Relaxed surfaces of CuTcO4 (I-4)

Miller indices refer to the conventional cell with roughly a = 5.5 Å, c = 8.6 Å. A slab's termination, or an adsorbate's site, needn't be the most stable one. Unless it was free, the lattice is the bulk crystal's, which may come from another functional.

A (112) slab (5 Cu, 20 O and 5 Tc atoms), relaxed in r2SCAN+U with the first 10 atoms held:
30
Lattice="5.7124 0 0 0 7.5104 0 0 0 28.3714" pbc="T T F"
O 2.711 2.244 12.662
O 5.59 6.995 12.88
O 5.109 4.27 13.431
O 2.034 5.267 13.438
Cu 3.244 3.755 13.81
Tc 0.388 5.633 13.81
O 0.243 5.999 15.492
O 3.121 3.24 15.709
O 2.64 0.515 16.261
O 5.278 1.512 16.268
O 4.612 7.138 7.327
O 1.04 5.345 7.56
O 4.069 4.435 7.791
Tc 5.149 5.751 8.113
Cu 2.255 4.23 8.483
O 5.171 6.037 9.824
O 2.296 3.135 10.013
O 4.533 1.519 10.643
O 1.94 0.414 10.655
Cu 0.039 0.003 10.981
Tc 2.872 1.829 10.994
Tc 3.631 1.876 16.637
Cu 0.774 7.496 16.666
O 3.493 2.27 18.324
O 0.668 7.037 18.568
Cu 4.115 3.872 19.128
O 2.776 5.266 19.222
O 0.096 4.487 19.683
Tc 1.202 5.83 19.691
O 1.274 6.486 21.234

A (101) slab (4 Cu, 16 O and 4 Tc atoms), relaxed in r2SCAN+U with the first 12 atoms held:
24
Lattice="5.3107 0 0 -2.6553 5.0577 0 0 0 30.693" pbc="T T F"
Cu 2.655 2.27 11.74
O 1.222 3.623 11.747
O 1.951 0.533 12.353
O -1.222 2.884 12.947
Tc 0 4.101 12.87
O 0.705 4.308 14.433
O 1.222 0.835 16.267
Cu 0 4.539 16.26
O -0.705 2.803 16.873
Tc 0 1.313 17.39
O 4.088 0.095 17.466
O 0.705 1.519 18.953
O 4.005 1.101 7.323
O 1.924 2.998 7.742
Cu 2.587 4.778 7.849
Tc 2.728 1.595 8.394
O 1.594 0.284 8.554
O 3.388 1.975 9.941
O -1.413 3.107 20.604
Cu 0.025 1.803 20.833
O 4.692 0.04 21.357
Tc 2.746 3.584 21.821
O 1.505 2.378 21.941
O -1.784 3.737 23.297

A (213) slab (6 Cu, 24 O and 6 Tc atoms), relaxed in r2SCAN+U with the first 15 atoms held:
36
Lattice="5.7124 0 0 2.4686 11.6156 0 0 0 26.0081" pbc="T T F"
O 1.865 0.592 10.879
Cu 0 0 11.121
O 4.503 1.557 11.129
O 5.18 6.098 11.469
Tc 2.856 1.821 11.579
O 1.865 7.876 12.709
O 2.346 10.653 12.838
Cu 5.712 7.284 12.951
O 4.503 8.841 12.959
O 2.711 1.766 13.299
Tc 2.856 9.105 13.409
O 5.109 3.545 14.539
O 5.59 6.322 14.667
Cu 3.244 2.953 14.781
O 2.034 4.509 14.788
O 6.364 9.44 7.318
O 3.325 10.415 7.254
O 4.408 0.565 7.555
Tc 7.448 10.645 7.94
Cu 4.55 9.179 7.993
O 4.118 5.099 9.07
O 6.792 6.053 9.134
O 4.606 7.857 9.338
Cu 2.312 4.757 9.749
O 7.523 10.476 9.662
Tc 5.181 6.275 9.756
O 2.319 3.374 11.011
O 2.718 9.081 15.134
Tc 6.099 4.771 15.256
Cu 3.34 10.406 16.347
O 3.097 1.912 16.449
O 5.254 0.113 16.766
O 5.951 4.717 16.928
O 5.066 10.789 16.999
Tc 3.655 0.523 17.311
O 3.682 0.843 18.956

A (123) slab (6 Cu, 24 O and 6 Tc atoms), relaxed in r2SCAN+U with the first 15 atoms held:
36
Lattice="5.7124 0 0 -2.4686 11.6156 0 0 0 26.3648" pbc="T T F"
O 1.308 10.409 10.879
O 4.141 5.747 11.826
Cu 0.775 1.379 11.964
Tc 1.163 11.173 12.421
O 4.623 0.972 12.457
O 1.985 0.003 12.693
O 1.308 3.124 12.709
O 1.673 10.079 13.656
Cu 4.019 5.71 13.793
Tc 1.163 3.889 14.251
O 2.154 5.303 14.286
O -0.484 4.335 14.522
O -1.161 7.456 14.539
O 1.673 2.794 15.485
Cu 1.55 10.042 15.623
O 0.108 0.699 7.341
O 1.22 3.121 8.197
Tc 0.179 1.789 8.62
Cu 2.94 3.729 8.697
O 4.297 2.393 8.962
O 3.534 5.488 9.084
O 0.809 1.005 10.026
O -0.93 7.838 10.033
Tc 3.639 6.592 10.415
Cu 0.709 8.659 10.483
O 2.082 7.29 10.697
Tc -1.305 8.246 16.083
O -0.333 9.682 16.074
O 4.507 0.211 16.3
O 2.752 8.672 16.351
Cu 1.657 2.172 17.279
O -0.789 7.2 17.294
Tc 4.527 0.867 17.907
O -0.171 2.277 17.907
O 2.912 1.313 18.392
O 2.676 11.337 18.968
